Relaxed point defects in CaNb2O4 (Pbcn)

Each is one defect in a periodic cell, named by the atoms that it adds and removes. Nearby atoms may have rearranged, and its site needn't be the most stable one. Unless it was free, the lattice is the bulk crystal's, which may come from another functional.

One Ca vacancy (Ca15Nb32O64, charge -2), loosely relaxed in r2SCAN:
111
Lattice="0 -11.687 0 0 -5.8435 10.1815 -11.8403 0 0" pbc="T T T"
O -4.344 -9.453 0.375
O -1.724 -9.475 0.351
O -4.25 -6.543 0.359
O -1.591 -6.534 0.375
O -4.345 -3.625 0.371
O -1.689 -3.623 0.371
O -4.273 -0.703 0.357
O -1.691 -0.736 0.389
Nb -8.897 -9.52 0.491
Nb -8.885 -6.589 0.478
Nb -8.866 -3.665 0.474
Nb -8.861 -0.738 0.47
Ca -5.92 -7.708 1.269
Ca -0.002 -4.759 1.269
Ca -5.92 -1.877 1.269
Nb -2.944 -9.51 2.049
Nb -2.981 -12.416 2.068
Nb -2.958 -6.579 2.06
Nb -2.975 -3.656 2.067
O -10.149 -12.433 2.152
O -7.571 -12.4 2.182
O -10.117 -9.487 2.189
O -7.498 -9.462 2.164
O -7.593 -6.552 2.181
O -10.25 -6.542 2.165
O -10.153 -3.632 2.17
O -7.497 -3.633 2.169
O -4.256 -10.966 2.912
O -1.666 -10.993 2.932
O -4.327 -8.076 2.914
O -1.697 -8.05 2.91
O -4.248 -5.141 2.913
O -1.59 -5.149 2.915
O -4.344 -2.233 2.932
O -1.685 -2.201 2.905
Nb -8.883 -10.952 3.007
Nb -8.868 -8.045 3.019
Nb -8.89 -5.114 3.024
Nb -8.856 -2.193 3.025
Ca -0.013 -12.521 3.59
Ca -5.923 -9.83 3.822
Ca -11.836 -6.977 3.79
Ca -5.922 -4 3.826
Nb -2.958 -13.866 4.611
Nb -2.96 -10.941 4.611
Nb -2.97 -8.026 4.611
Nb -2.948 -5.103 4.609
O -10.187 -13.873 4.688
O -7.511 -13.923 4.719
O -10.249 -10.989 4.705
O -7.595 -10.992 4.726
O -10.158 -8.072 4.727
O -7.504 -8.073 4.72
O -10.258 -5.158 4.709
O -7.607 -5.141 4.73
O -1.583 -12.371 5.443
O -4.243 -12.391 5.457
O -1.668 -9.464 5.454
O -4.333 -9.449 5.478
O -4.239 -6.542 5.458
O -1.582 -6.535 5.454
O -4.33 -3.612 5.463
O -1.679 -3.633 5.46
Nb -8.903 -12.433 5.558
Nb -8.868 -9.511 5.565
Nb -8.898 -6.586 5.572
Nb -8.893 -3.654 5.558
Ca -5.924 -13.533 6.357
Ca 0 -10.645 6.363
Ca -5.916 -7.69 6.363
Ca -0.003 -4.8 6.357
Nb -2.944 -12.419 7.149
O -7.51 -15.3 7.244
Nb -2.974 -15.345 7.155
Nb -2.948 -9.488 7.162
Nb -2.939 -6.579 7.164
O -10.172 -15.316 7.269
O -10.26 -12.386 7.268
O -7.602 -12.394 7.264
O -10.161 -9.485 7.262
O -7.514 -9.463 7.259
O -7.6 -6.556 7.264
O -10.258 -6.535 7.278
O -4.338 -13.909 8.003
O -1.685 -13.907 7.995
O -4.234 -10.975 7.992
O -1.584 -10.993 8.015
O -4.329 -8.072 8.004
O -1.658 -8.022 8.035
O -4.246 -5.14 7.997
O -1.594 -5.138 8.016
Nb -8.872 -13.878 8.113
Nb -8.894 -10.958 8.114
Nb -8.885 -8.03 8.113
Nb -8.881 -5.108 8.114
Ca -5.921 -15.673 8.903
Ca -0.005 -12.822 8.935
Ca -5.922 -9.844 8.899
Ca -11.828 -6.681 9.132
Nb -2.958 -16.785 9.716
Nb -2.975 -13.878 9.703
Nb -2.951 -10.948 9.699
Nb -2.986 -8.025 9.7
O -10.177 -16.844 9.792
O -7.584 -16.818 9.811
O -10.146 -13.903 9.812
O -7.513 -13.928 9.809
O -10.252 -11 9.808
O -7.594 -10.992 9.81
O -10.159 -8.054 9.817
O -7.497 -8.085 9.791

One Nb vacancy (Ca16Nb31O64, charge +1), loosely relaxed in r2SCAN:
111
Lattice="0 -11.687 0 0 -5.8435 10.1815 -11.8403 0 0" pbc="T T T"
O -4.221 -6.537 0.345
O -1.68 -3.612 0.343
O -4.233 -0.689 0.345
O -4.314 -9.454 0.358
O -1.655 -9.469 0.357
O -1.58 -6.526 0.364
O -4.334 -3.609 0.362
O -1.589 -0.694 0.362
Nb -8.827 -9.423 0.524
Nb -8.879 -6.556 0.479
Nb -8.873 -3.68 0.48
Nb -8.907 -0.812 0.519
Ca -5.885 -1.851 1.25
Ca -11.784 -10.574 1.348
Ca -5.886 -7.648 1.28
Ca -0.026 -4.747 1.276
Nb -2.94 -12.423 2.048
Nb -2.964 -9.499 2.046
O -10.255 -12.519 2.099
O -7.635 -12.499 2.117
O -10.074 -9.373 2.121
O -7.429 -9.249 2.073
Nb -2.94 -6.576 2.051
Nb -2.963 -3.651 2.052
O -10.216 -6.534 2.185
O -7.604 -6.505 2.191
O -10.141 -3.643 2.192
O -7.545 -3.624 2.186
O -4.233 -10.988 2.879
O -1.592 -10.984 2.913
O -4.312 -8.061 2.894
O -1.677 -8.063 2.898
Nb -8.831 -8.006 2.947
O -4.237 -5.135 2.893
O -1.584 -5.147 2.913
O -4.324 -2.225 2.909
O -1.667 -2.208 2.902
Nb -8.884 -2.178 2.958
Nb -8.89 -5.101 3.056
Ca -6.052 -10.041 3.728
Ca -11.824 -12.686 3.802
Ca -0.006 -6.956 3.825
Ca -5.901 -4 3.818
Nb -2.963 -13.863 4.596
Nb -2.967 -10.942 4.593
Nb -2.987 -8.025 4.589
Nb -2.948 -5.1 4.596
O -7.553 -13.854 4.703
O -10.12 -13.831 4.697
O -7.562 -8.181 4.688
O -10.117 -8.141 4.668
O -10.238 -5.16 4.734
O -7.603 -5.142 4.744
O -10.273 -11.025 4.92
O -7.642 -11.004 4.909
O -4.247 -12.391 5.436
O -4.365 -9.462 5.416
O -1.704 -9.459 5.437
O -4.248 -6.533 5.434
O -1.678 -3.619 5.442
O -1.599 -12.364 5.455
O -1.593 -6.541 5.45
O -4.33 -3.607 5.451
Nb -8.908 -9.583 5.636
Nb -8.891 -6.614 5.565
Nb -8.87 -3.643 5.569
Nb -8.909 -12.373 5.658
Ca -5.907 -7.726 6.288
Ca -5.908 -13.526 6.358
Ca -0.061 -10.579 6.406
Ca -0.015 -4.766 6.356
Nb -2.968 -15.343 7.141
Nb -2.957 -12.423 7.14
Nb -2.997 -9.499 7.132
Nb -2.957 -6.58 7.137
O -10.148 -15.332 7.283
O -7.516 -15.318 7.269
O -10.226 -12.412 7.323
O -7.62 -12.407 7.308
O -10.152 -9.47 7.303
O -7.557 -9.467 7.28
O -7.599 -6.562 7.264
O -10.239 -6.537 7.272
O -4.329 -13.918 8.002
O -1.677 -13.902 7.981
O -4.253 -10.991 7.987
O -1.612 -10.989 8.009
O -4.351 -8.066 7.99
O -1.687 -8.066 7.977
O -1.584 -5.155 7.995
O -4.231 -5.136 7.991
Nb -8.864 -13.897 8.129
Nb -8.872 -8.018 8.118
Nb -8.894 -10.957 8.162
Nb -8.877 -5.116 8.152
Ca -5.902 -15.718 8.927
Ca -0.014 -12.794 8.929
Ca -5.901 -9.837 8.89
Ca -0.029 -6.909 8.918
Nb -2.934 -16.786 9.691
Nb -2.958 -13.869 9.689
Nb -2.951 -10.941 9.687
Nb -2.975 -8.02 9.681
O -10.124 -13.909 9.829
O -7.515 -13.892 9.794
O -10.259 -10.997 9.826
O -7.58 -10.977 9.832
O -10.144 -8.069 9.806
O -7.542 -8.076 9.811
O -10.194 -16.833 9.896
O -7.623 -16.829 9.905

One Nb vacancy (Ca16Nb31O64, charge -1, atomic moments summing to 1.7 μB), relaxed in r2SCAN:
111
Lattice="0 -11.687 0 0 -5.8435 10.1815 -11.8403 0 0" pbc="T T T"
O -4.225 -6.543 0.35
O -1.68 -3.616 0.344
O -4.234 -0.692 0.349
O -4.307 -9.454 0.359
O -1.65 -9.474 0.359
O -1.584 -6.523 0.362
O -4.332 -3.609 0.362
O -1.594 -0.698 0.357
Nb -8.833 -9.475 0.525
Nb -8.883 -6.57 0.486
Nb -8.87 -3.667 0.487
Nb -8.896 -0.759 0.531
Ca -5.918 -7.661 1.295
Ca -11.839 -4.74 1.282
Ca -5.918 -1.843 1.258
Ca -11.739 -10.592 1.356
Nb -2.937 -12.421 2.048
Nb -2.958 -9.496 2.046
Nb -2.941 -6.572 2.05
O -10.267 -12.501 2.105
O -7.619 -12.461 2.142
O -10.095 -9.382 2.129
O -7.423 -9.272 2.072
Nb -2.962 -3.647 2.053
O -10.237 -6.528 2.179
O -7.603 -6.513 2.194
O -10.144 -3.632 2.196
O -7.527 -3.616 2.187
O -4.229 -10.983 2.878
O -1.594 -10.982 2.911
O -4.3 -8.054 2.89
O -1.675 -8.055 2.899
O -4.239 -5.128 2.895
O -1.588 -5.141 2.911
O -4.32 -2.22 2.908
O -1.665 -2.202 2.905
Nb -8.846 -8.041 2.982
Nb -8.89 -5.103 3.048
Nb -8.875 -2.146 2.992
Ca -6.122 -10.106 3.686
Ca -11.782 -12.681 3.807
Ca -11.823 -6.946 3.816
Ca -5.926 -3.99 3.822
Nb -2.959 -13.86 4.597
Nb -2.967 -10.938 4.592
Nb -2.984 -8.023 4.589
Nb -2.95 -5.098 4.597
O -10.152 -13.885 4.719
O -7.521 -13.893 4.718
O -10.148 -8.108 4.699
O -7.54 -8.144 4.7
O -10.25 -5.162 4.728
O -7.595 -5.15 4.738
O -10.287 -11.031 4.895
O -7.639 -11.02 4.907
O -4.247 -12.391 5.436
O -4.357 -9.461 5.413
O -1.701 -9.461 5.44
O -4.25 -6.536 5.437
O -1.597 -6.537 5.449
O -1.676 -3.622 5.445
O -1.603 -12.362 5.453
O -4.325 -3.605 5.451
Nb -8.917 -12.397 5.62
Nb -8.905 -9.57 5.592
Nb -8.891 -6.61 5.567
Nb -8.868 -3.655 5.572
Ca -5.925 -7.754 6.28
Ca -5.935 -13.512 6.364
Ca -0.031 -10.584 6.403
Ca -11.835 -4.768 6.357
Nb -2.966 -15.339 7.142
Nb -2.958 -12.418 7.141
Nb -2.994 -9.497 7.133
Nb -2.96 -6.577 7.138
O -10.154 -15.331 7.285
O -7.502 -15.313 7.267
O -10.248 -12.41 7.318
O -7.619 -12.407 7.308
O -10.163 -9.469 7.301
O -7.539 -9.469 7.275
O -7.589 -6.569 7.261
O -10.248 -6.542 7.268
O -4.324 -13.912 8
O -1.674 -13.895 7.983
O -4.256 -10.983 7.989
O -1.615 -10.985 8.006
O -4.346 -8.064 7.99
O -1.686 -8.058 7.98
O -1.588 -5.151 7.992
O -4.232 -5.127 7.994
Nb -8.867 -13.892 8.134
Nb -8.869 -8.025 8.121
Nb -8.875 -5.119 8.137
Nb -8.899 -10.956 8.151
Ca -5.919 -15.693 8.926
Ca -11.829 -12.792 8.936
Ca -5.93 -9.828 8.898
Ca -11.837 -6.909 8.929
Nb -2.933 -16.786 9.692
Nb -2.955 -13.867 9.691
Nb -2.954 -10.94 9.688
Nb -2.974 -8.02 9.682
O -10.226 -16.834 9.844
O -10.134 -13.917 9.831
O -7.504 -13.898 9.796
O -10.263 -10.997 9.826
O -7.585 -10.981 9.833
O -10.149 -8.066 9.814
O -7.518 -8.079 9.812
O -7.594 -16.835 9.857

One Nb vacancy (Ca16Nb31O64, charge -3), loosely relaxed in r2SCAN:
111
Lattice="0 -11.687 0 0 -5.8435 10.1815 -11.8403 0 0" pbc="T T T"
O -4.311 -9.454 0.385
O -1.65 -9.485 0.378
O -4.228 -6.554 0.373
O -1.579 -6.525 0.374
O -4.331 -3.628 0.36
O -1.68 -3.616 0.359
O -4.253 -0.702 0.375
O -1.605 -0.701 0.372
Nb -8.851 -9.491 0.508
Nb -8.885 -6.564 0.486
Nb -8.87 -3.64 0.486
Nb -8.88 -0.71 0.517
Ca -5.916 -2.007 1.197
Ca -11.813 -4.729 1.286
Ca -11.697 -10.611 1.372
Ca -5.934 -7.695 1.387
O -10.25 -12.46 2.114
O -7.515 -12.472 2.12
Nb -2.944 -12.418 2.066
Nb -2.948 -9.487 2.069
O -10.118 -9.373 2.13
O -7.451 -9.273 2.071
Nb -2.928 -6.567 2.064
Nb -2.96 -3.643 2.067
O -10.268 -6.498 2.164
O -7.606 -6.501 2.195
O -10.156 -3.604 2.192
O -7.497 -3.619 2.18
O -4.217 -10.959 2.905
O -1.597 -10.982 2.924
O -4.248 -8.021 2.908
O -1.655 -8.047 2.914
O -4.235 -5.123 2.912
O -1.582 -5.127 2.923
O -4.329 -2.216 2.922
O -1.663 -2.194 2.918
Nb -8.879 -8.037 3.005
Nb -8.898 -5.085 3.033
Nb -8.86 -2.123 3.02
Ca -6.466 -10.847 3.172
Ca -11.738 -12.664 3.809
Ca -11.812 -6.9 3.812
Ca -5.942 -3.986 3.847
Nb -2.955 -13.859 4.61
Nb -2.964 -10.93 4.613
Nb -2.959 -8.021 4.611
Nb -2.948 -5.098 4.614
O -10.167 -13.907 4.731
O -7.474 -13.903 4.72
O -10.192 -8.065 4.719
O -7.596 -8.045 4.708
O -10.269 -5.13 4.722
O -7.603 -5.139 4.731
O -10.292 -11.016 4.861
O -7.623 -10.974 4.927
O -4.242 -12.395 5.454
O -1.6 -12.367 5.459
O -4.285 -9.453 5.464
O -1.676 -9.465 5.458
O -4.246 -6.547 5.453
O -1.591 -6.527 5.47
O -4.319 -3.605 5.466
O -1.674 -3.624 5.464
Nb -8.91 -12.396 5.582
Nb -8.91 -9.531 5.556
Nb -8.909 -6.586 5.567
Nb -8.864 -3.64 5.572
Ca -5.946 -7.866 6.187
Ca -5.953 -13.497 6.386
Ca -11.831 -10.601 6.403
Ca -11.816 -4.761 6.378
Nb -2.965 -15.338 7.16
Nb -2.946 -12.419 7.154
Nb -2.966 -9.494 7.152
O -7.582 -6.571 7.24
Nb -2.966 -6.573 7.157
O -10.153 -15.307 7.283
O -7.485 -15.291 7.261
O -10.274 -12.393 7.306
O -7.602 -12.379 7.31
O -10.184 -9.446 7.301
O -7.529 -9.45 7.262
O -10.261 -6.52 7.27
O -4.318 -13.907 8.014
O -1.668 -13.899 8.002
O -4.24 -10.986 7.998
O -1.599 -10.989 8.024
O -4.338 -8.072 7.994
O -1.68 -8.042 8.006
O -4.239 -5.116 8.015
O -1.596 -5.146 8.011
Nb -8.862 -13.864 8.132
Nb -8.907 -10.937 8.13
Nb -8.869 -8.014 8.115
Nb -8.867 -5.105 8.124
Ca -5.933 -15.641 8.931
Ca -11.817 -12.769 8.936
Ca -5.947 -9.848 8.853
Ca -11.814 -6.888 8.946
Nb -2.944 -16.787 9.713
Nb -2.952 -13.87 9.712
Nb -2.95 -10.947 9.703
Nb -2.977 -8.02 9.696
O -10.251 -16.822 9.8
O -7.569 -16.82 9.819
O -10.148 -13.899 9.817
O -7.486 -13.881 9.8
O -10.267 -10.98 9.82
O -7.592 -10.964 9.824
O -10.16 -8.054 9.814
O -7.492 -8.085 9.779

One Nb vacancy (Ca16Nb31O64, charge -5), loosely relaxed in r2SCAN:
111
Lattice="0 -11.687 0 0 -5.8435 10.1815 -11.8403 0 0" pbc="T T T"
O -1.66 -9.485 0.385
O -4.311 -9.445 0.382
O -4.227 -6.545 0.371
O -1.58 -6.519 0.38
O -4.322 -3.629 0.359
O -1.675 -3.612 0.366
O -4.255 -0.701 0.374
O -1.616 -0.697 0.374
Nb -8.862 -9.509 0.507
Nb -8.896 -6.575 0.487
Nb -8.874 -3.638 0.486
Nb -8.885 -0.697 0.523
Ca -5.929 -2.016 1.187
Ca -11.8 -4.743 1.29
Ca -11.67 -10.642 1.389
Ca -5.951 -7.69 1.383
O -7.395 -9.264 2.03
O -10.311 -12.451 2.104
O -7.467 -12.493 2.106
Nb -2.956 -12.409 2.071
Nb -2.959 -9.482 2.073
O -10.185 -9.351 2.131
Nb -2.932 -6.557 2.068
Nb -2.958 -3.638 2.071
O -10.298 -6.492 2.153
O -7.597 -6.497 2.182
O -10.171 -3.604 2.185
O -7.471 -3.636 2.16
O -4.236 -10.951 2.913
O -1.619 -10.973 2.925
O -4.25 -8.009 2.911
O -1.665 -8.039 2.917
O -4.237 -5.112 2.917
O -1.585 -5.122 2.928
O -4.327 -2.214 2.925
O -1.669 -2.183 2.92
Nb -8.874 -8.068 3.022
Nb -8.898 -5.093 3.021
Nb -8.856 -2.119 3.029
Ca -6.541 -10.844 3.179
Ca -11.697 -12.653 3.814
Ca -11.786 -6.926 3.806
Ca -5.965 -3.966 3.848
Nb -2.952 -13.853 4.612
Nb -2.97 -10.922 4.615
Nb -2.961 -8.014 4.615
Nb -2.95 -5.091 4.617
O -10.173 -13.942 4.738
O -7.456 -13.928 4.719
O -10.188 -8.073 4.737
O -7.565 -8.028 4.711
O -10.276 -5.142 4.717
O -7.597 -5.147 4.725
O -10.33 -11.033 4.814
O -7.493 -11.009 5.029
O -4.235 -12.391 5.46
O -1.604 -12.36 5.459
Nb -8.874 -9.545 5.522
O -1.673 -9.46 5.458
O -4.276 -9.445 5.477
O -4.249 -6.545 5.461
O -1.591 -6.522 5.47
O -4.316 -3.598 5.467
O -1.67 -3.622 5.468
Nb -8.901 -12.414 5.558
Nb -8.901 -6.597 5.562
Nb -8.863 -3.652 5.569
Ca -5.962 -7.882 6.209
Ca -5.973 -13.454 6.379
Ca -11.799 -10.612 6.379
Ca -11.803 -4.778 6.37
Nb -2.964 -15.33 7.162
Nb -2.94 -12.414 7.157
Nb -2.954 -9.486 7.156
O -7.574 -6.575 7.243
Nb -2.966 -6.566 7.161
O -10.161 -15.315 7.275
O -7.481 -15.293 7.257
O -10.304 -12.383 7.299
O -7.597 -12.382 7.338
O -10.186 -9.454 7.289
O -7.506 -9.452 7.273
O -10.272 -6.53 7.26
O -4.314 -13.895 8.013
O -1.662 -13.893 8.007
O -4.232 -10.977 7.999
O -1.592 -10.983 8.023
O -4.327 -8.068 8
O -1.674 -8.028 8.012
O -4.244 -5.104 8.018
O -1.599 -5.139 8.013
Nb -8.875 -13.862 8.13
Nb -8.915 -10.942 8.121
Nb -8.868 -8.029 8.112
Nb -8.872 -5.113 8.118
Ca -5.96 -15.615 8.937
Ca -11.804 -12.744 8.938
Ca -5.966 -9.875 8.868
Ca -11.793 -6.872 8.962
Nb -2.95 -16.78 9.715
Nb -2.95 -13.863 9.714
Nb -2.944 -10.94 9.705
Nb -2.973 -8.015 9.7
O -10.274 -16.829 9.769
O -7.567 -16.827 9.804
O -10.172 -13.899 9.817
O -7.477 -13.874 9.786
O -10.283 -10.983 9.815
O -7.605 -10.973 9.824
O -10.175 -8.067 9.812
O -7.472 -8.108 9.764

One Nb vacancy (Ca16Nb31O64, charge -2, atomic moments summing to 2.5 μB), loosely relaxed in r2SCAN:
111
Lattice="0 -11.687 0 0 -5.8435 10.1815 -11.8403 0 0" pbc="T T T"
O -4.314 -9.45 0.383
O -1.654 -9.479 0.373
O -4.225 -6.548 0.369
O -1.577 -6.522 0.372
O -4.331 -3.628 0.357
O -1.678 -3.612 0.357
O -4.253 -0.699 0.371
O -1.603 -0.697 0.371
Nb -8.855 -9.463 0.514
Nb -8.884 -6.556 0.482
Nb -8.868 -3.653 0.482
Nb -8.878 -0.737 0.521
Ca -5.895 -2.009 1.192
Ca -11.825 -4.734 1.286
Ca -11.731 -10.601 1.368
Ca -5.915 -7.685 1.379
O -10.251 -12.464 2.113
O -7.501 -12.486 2.12
Nb -2.945 -12.416 2.063
Nb -2.951 -9.484 2.067
O -10.146 -9.351 2.115
O -7.436 -9.263 2.057
Nb -2.926 -6.564 2.062
Nb -2.96 -3.643 2.066
O -10.257 -6.503 2.166
O -7.611 -6.506 2.194
O -10.147 -3.605 2.187
O -7.507 -3.62 2.18
O -4.216 -10.958 2.902
O -1.6 -10.98 2.923
O -4.249 -8.017 2.906
O -1.657 -8.047 2.91
O -4.234 -5.123 2.909
O -1.578 -5.127 2.923
O -4.331 -2.216 2.921
O -1.665 -2.194 2.915
Nb -8.873 -8.034 2.997
Nb -8.896 -5.088 3.039
Nb -8.861 -2.138 3.011
Ca -6.44 -10.836 3.19
Ca -11.759 -12.662 3.805
Ca -11.821 -6.911 3.815
Ca -5.93 -3.991 3.845
Nb -2.957 -13.856 4.608
Nb -2.966 -10.927 4.611
Nb -2.96 -8.018 4.608
Nb -2.947 -5.095 4.612
O -10.152 -13.889 4.723
O -7.496 -13.89 4.721
O -10.178 -8.079 4.712
O -7.601 -8.07 4.706
O -10.263 -5.135 4.726
O -7.604 -5.139 4.734
O -10.305 -11.026 4.869
O -7.583 -10.992 4.97
O -4.246 -6.542 5.45
O -4.243 -12.392 5.451
O -1.6 -12.363 5.458
O -1.679 -9.46 5.454
O -4.288 -9.45 5.46
O -1.588 -6.525 5.469
O -4.323 -3.601 5.465
O -1.674 -3.619 5.462
Nb -8.913 -12.388 5.602
Nb -8.906 -9.544 5.566
Nb -8.907 -6.59 5.569
Nb -8.867 -3.644 5.574
Ca -5.931 -7.86 6.181
Ca -5.94 -13.494 6.385
Ca -0.009 -10.595 6.4
Ca -11.83 -4.765 6.374
Nb -2.968 -9.492 7.148
Nb -2.967 -15.337 7.158
Nb -2.946 -12.418 7.151
O -7.582 -6.572 7.242
Nb -2.965 -6.571 7.154
O -10.153 -15.317 7.284
O -7.496 -15.297 7.265
O -10.26 -12.392 7.309
O -7.615 -12.385 7.313
O -10.171 -9.454 7.294
O -7.542 -9.454 7.265
O -10.256 -6.523 7.275
O -4.322 -13.906 8.013
O -1.67 -13.898 7.999
O -4.239 -10.986 7.995
O -1.598 -10.988 8.022
O -4.341 -8.07 7.992
O -1.679 -8.043 8.002
O -4.239 -5.117 8.012
O -1.594 -5.146 8.012
Nb -8.868 -13.872 8.131
Nb -8.906 -10.941 8.141
Nb -8.869 -8.014 8.113
Nb -8.867 -5.11 8.131
Ca -5.934 -9.85 8.848
Ca -5.924 -15.653 8.932
Ca -11.829 -12.766 8.932
Ca -11.829 -6.891 8.945
Nb -2.945 -16.785 9.711
Nb -2.954 -13.867 9.708
Nb -2.948 -10.944 9.701
Nb -2.977 -8.018 9.693
O -10.232 -16.828 9.829
O -7.586 -16.813 9.848
O -10.146 -13.893 9.821
O -7.5 -13.881 9.801
O -10.268 -10.978 9.82
O -7.586 -10.964 9.823
O -10.147 -8.05 9.819
O -7.508 -8.083 9.786

One Nb vacancy (Ca16Nb31O64, charge -4, atomic moments summing to 0.8 μB), loosely relaxed in r2SCAN:
111
Lattice="0 -11.687 0 0 -5.8435 10.1815 -11.8403 0 0" pbc="T T T"
O -4.31 -9.451 0.384
O -1.653 -9.486 0.381
O -4.226 -6.552 0.373
O -1.58 -6.523 0.376
O -4.326 -3.629 0.361
O -1.677 -3.615 0.362
O -4.253 -0.703 0.375
O -1.61 -0.701 0.373
Nb -8.856 -9.504 0.508
Nb -8.89 -6.57 0.485
Nb -8.872 -3.637 0.486
Nb -8.882 -0.698 0.521
Ca -5.926 -2.01 1.194
Ca -11.805 -4.735 1.286
Ca -11.68 -10.628 1.381
Ca -5.944 -7.692 1.387
O -10.283 -12.455 2.112
O -7.488 -12.48 2.117
Nb -2.948 -12.415 2.068
Nb -2.951 -9.486 2.071
O -10.152 -9.361 2.132
O -7.424 -9.266 2.056
Nb -2.929 -6.564 2.066
Nb -2.959 -3.642 2.069
O -10.282 -6.493 2.158
O -7.604 -6.497 2.189
O -10.164 -3.602 2.188
O -7.485 -3.626 2.17
O -4.223 -10.956 2.909
O -1.606 -10.979 2.925
O -4.248 -8.018 2.909
O -1.658 -8.044 2.915
O -4.236 -5.119 2.914
O -1.582 -5.125 2.925
O -4.327 -2.216 2.923
O -1.665 -2.19 2.92
Nb -8.88 -8.049 3.01
Nb -8.899 -5.085 3.027
Nb -8.859 -2.119 3.029
Ca -6.493 -10.845 3.172
Ca -11.716 -12.657 3.812
Ca -11.799 -6.909 3.808
Ca -5.954 -3.977 3.844
Nb -2.955 -13.856 4.611
Nb -2.967 -10.928 4.615
Nb -2.959 -8.019 4.613
Nb -2.95 -5.097 4.615
O -10.171 -13.926 4.738
O -7.466 -13.917 4.722
O -10.191 -8.065 4.728
O -7.587 -8.036 4.709
O -10.275 -5.135 4.719
O -7.6 -5.143 4.727
O -10.31 -11.022 4.839
O -7.566 -10.984 4.968
O -4.24 -12.395 5.457
O -1.603 -12.365 5.46
Nb -8.897 -9.538 5.543
O -4.281 -9.45 5.47
O -1.674 -9.465 5.459
O -4.249 -6.548 5.457
O -1.591 -6.525 5.47
O -4.318 -3.603 5.465
O -1.673 -3.624 5.466
Nb -8.905 -12.405 5.567
Nb -8.907 -6.587 5.567
Nb -8.863 -3.648 5.571
Ca -5.956 -7.874 6.195
Ca -5.964 -13.487 6.384
Ca -11.815 -10.607 6.393
Ca -11.809 -4.766 6.376
Nb -2.965 -15.335 7.161
Nb -2.944 -12.417 7.155
Nb -2.961 -9.49 7.154
O -7.578 -6.573 7.24
Nb -2.966 -6.57 7.159
O -10.156 -15.309 7.28
O -7.481 -15.29 7.259
O -10.287 -12.387 7.302
O -7.597 -12.379 7.32
O -10.186 -9.449 7.297
O -7.519 -9.45 7.267
O -10.268 -6.524 7.265
O -4.316 -13.903 8.014
O -1.666 -13.896 8.004
O -4.237 -10.981 7.999
O -1.597 -10.986 8.023
O -4.334 -8.07 7.997
O -1.677 -8.035 8.009
O -4.242 -5.111 8.017
O -1.598 -5.143 8.011
Nb -8.867 -13.861 8.132
Nb -8.91 -10.939 8.124
Nb -8.869 -8.019 8.115
Nb -8.869 -5.109 8.119
Ca -5.946 -15.629 8.936
Ca -11.809 -12.76 8.935
Ca -5.957 -9.856 8.86
Ca -11.803 -6.88 8.954
Nb -2.946 -16.785 9.715
Nb -2.95 -13.869 9.713
Nb -2.948 -10.944 9.704
Nb -2.975 -8.018 9.698
O -10.262 -16.824 9.781
O -7.568 -16.823 9.808
O -10.159 -13.899 9.817
O -7.479 -13.878 9.794
O -10.274 -10.981 9.816
O -7.598 -10.967 9.823
O -10.168 -8.059 9.814
O -7.482 -8.095 9.772
